Relaxed crystal structures

Ti2WMoC4 (P63mc), relaxed in r2SCAN:
{"group": "P6_3mc", "cell": {"a": 2.998, "c": 20.88}, "sites": [["C", "2a", 0, 0, 0], ["Ti", "2b", "1/3", "2/3", 0.5608], ["C", "2b", "1/3", "2/3", 0.1218], ["W", "2a", 0, 0, 0.1832], ["C", "2b", "1/3", "2/3", 0.25], ["Mo", "2a", 0, 0, 0.3174], ["C", "2b", "1/3", "2/3", 0.3783], ["Ti", "2b", "1/3", "2/3", 0.9393]]}

Ti2W2C3N (P63/mmc), relaxed in r2SCAN:
{"group": "P6_3/mmc", "cell": {"a": 2.985, "c": 20.788}, "sites": [["Ti", "4f", "1/3", "2/3", 0.5605], ["W", "4e", 0, 0, 0.1825], ["N", "2a", 0, 0, 0], ["C", "2c", "1/3", "2/3", 0.25], ["C", "4f", "1/3", "2/3", 0.1205]]}

Ti3W2C4N (P63mc), relaxed in r2SCAN:
{"group": "P6_3mc", "cell": {"a": 2.997, "c": 25.799}, "sites": [["Ti", "2a", 0, 0, 0], ["N", "2b", "1/3", "2/3", 0.0495], ["Ti", "2b", "1/3", "2/3", 0.5975], ["C", "2a", 0, 0, 0.1456], ["W", "2b", "1/3", "2/3", 0.1954], ["C", "2a", 0, 0, 0.2497], ["W", "2b", "1/3", "2/3", 0.3042], ["C", "2a", 0, 0, 0.3537], ["Ti", "2b", "1/3", "2/3", 0.9033], ["C", "2b", "1/3", "2/3", 0.4526]]}

Ti3TaW2C6 (P63mc), relaxed in r2SCAN:
{"group": "P6_3mc", "cell": {"a": 3.035, "c": 31.086}, "sites": [["C", "2a", 0, 0, 0], ["Ta", "2b", "1/3", "2/3", 0.5419], ["C", "2b", "1/3", "2/3", 0.0847], ["Ti", "2a", 0, 0, 0.1253], ["C", "2b", "1/3", "2/3", 0.6659], ["W", "2b", "1/3", "2/3", 0.2068], ["C", "2b", "1/3", "2/3", 0.7517], ["W", "2b", "1/3", "2/3", 0.2968], ["C", "2b", "1/3", "2/3", 0.8376], ["Ti", "2a", 0, 0, 0.3785], ["C", "2b", "1/3", "2/3", 0.4188], ["Ti", "2b", "1/3", "2/3", 0.9593]]}

Ti3W3C5N (P63mc), relaxed in r2SCAN:
{"group": "P6_3mc", "cell": {"a": 2.978, "c": 31.535}, "sites": [["Ti", "2a", 0, 0, 0], ["N", "2b", "1/3", "2/3", 0.0407], ["Ti", "2b", "1/3", "2/3", 0.5798], ["C", "2a", 0, 0, 0.1197], ["W", "2b", "1/3", "2/3", 0.1605], ["C", "2a", 0, 0, 0.2057], ["W", "2b", "1/3", "2/3", 0.2498], ["C", "2a", 0, 0, 0.2937], ["W", "2b", "1/3", "2/3", 0.3392], ["C", "2a", 0, 0, 0.3798], ["Ti", "2b", "1/3", "2/3", 0.9206], ["C", "2b", "1/3", "2/3", 0.4609]]}

Ti3W2C4N (Pmma), relaxed in r2SCAN:
{"group": "Pmma", "cell": {"a": 25.809, "b": 2.995, "c": 5.188}, "sites": [["Ti", "2a", 0, 0, 0], ["Ti", "2d", 0, 0.5, 0.5], ["N", "4i", 0.0485, 0, 0.3334], ["C", "4j", 0.0484, 0.5, 0.8324], ["Ti", "4i", 0.0967, 0, 0.6651], ["Ti", "4j", 0.0968, 0.5, 0.1653], ["C", "4i", 0.1457, 0, -0.0003], ["C", "4j", 0.146, 0.5, 0.4988], ["W", "4i", 0.1956, 0, 0.3325], ["W", "4j", 0.1956, 0.5, 0.8328], ["C", "2e", 0.25, 0, -0.0011], ["C", "2f", 0.25, 0.5, 0.4993]]}

Ti3W2C4N (R-3m), relaxed in r2SCAN:
{"group": "R-3m", "cell": {"a": 3.007, "c": 38.29}, "sites": [["Ti", "3a", 0, 0, 0], ["Ti", "6c", 0, 0, 0.134], ["W", "6c", 0, 0, 0.4007], ["C", "6c", 0, 0, 0.3001], ["C", "6c", 0, 0, 0.232], ["N", "3b", 0, 0, 0.5]]}
